Relaxed structures: Fm-3m LiCl(100) on Fm-3m LaN(100)

1 cell of LiCl(100) on 1 of LaN(100), with [01-1] along [011]; the film is strained by +4.1% and +4.1% in the plane and −2.4% along its normal. The learned potential PET-MAD placed the film on the substrate, for up to three pairs of terminations. DFT then relaxed up to 6 Å on each side of the interface, with the rest of the substrate held and the rest of the film rigid, and the same atoms of each slab alone.

The interface (8 Cl, 9 La, 8 Li and 9 N atoms), relaxed in r2SCAN+rVV10:
34
Lattice="3.7406 0 0 0 3.7406 0 0 0 56" pbc="T T F"
La 0.002 0.002 7.444
N 1.864 1.858 7.537
N 3.737 0.003 9.889
La 1.873 1.87 9.97
La 0 0 12.565
N 1.87 1.87 12.565
N 0 0 15.21
La 1.87 1.87 15.21
La 0 0 17.855
N 1.87 1.87 17.855
N 0 0 20.5
La 1.87 1.87 20.5
La 0 0 23.145
N 1.87 1.87 23.145
N 0.002 0.01 25.827
La 1.873 1.865 25.786
N 1.863 1.927 28.294
La 0.005 3.726 28.358
Li 1.868 1.908 30.899
Cl 3.732 0.07 31.267
Li 3.733 0.079 33.743
Cl 1.863 1.939 33.666
Cl 3.734 0.073 36.17
Li 1.864 1.943 36.17
Li 3.734 0.073 38.65
Cl 1.864 1.943 38.65
Cl 3.734 0.073 41.131
Li 1.864 1.943 41.131
Li 3.734 0.073 43.611
Cl 1.864 1.943 43.611
Cl 3.732 0.069 46.066
Li 1.877 1.953 46.127
Li 3.737 0.077 48.445
Cl 1.865 1.939 48.618

The strained slab of Fm-3m LiCl(100) alone (8 Cl and 8 Li atoms), relaxed in r2SCAN+rVV10:
16
Lattice="3.7406 0 0 0 3.7406 0 0 0 30.72" pbc="T T F"
Cl 3.737 0.078 6.639
Li 1.866 1.961 6.814
Li 3.738 0.094 9.121
Cl 1.867 1.948 9.182
Cl 3.737 0.082 11.632
Li 1.867 1.952 11.632
Li 3.737 0.082 14.113
Cl 1.867 1.952 14.113
Cl 3.737 0.082 16.594
Li 1.867 1.952 16.594
Li 3.737 0.082 19.074
Cl 1.867 1.952 19.074
Cl 3.735 0.078 21.528
Li 1.88 1.961 21.59
Li 3.74 0.086 23.908
Cl 1.868 1.948 24.081
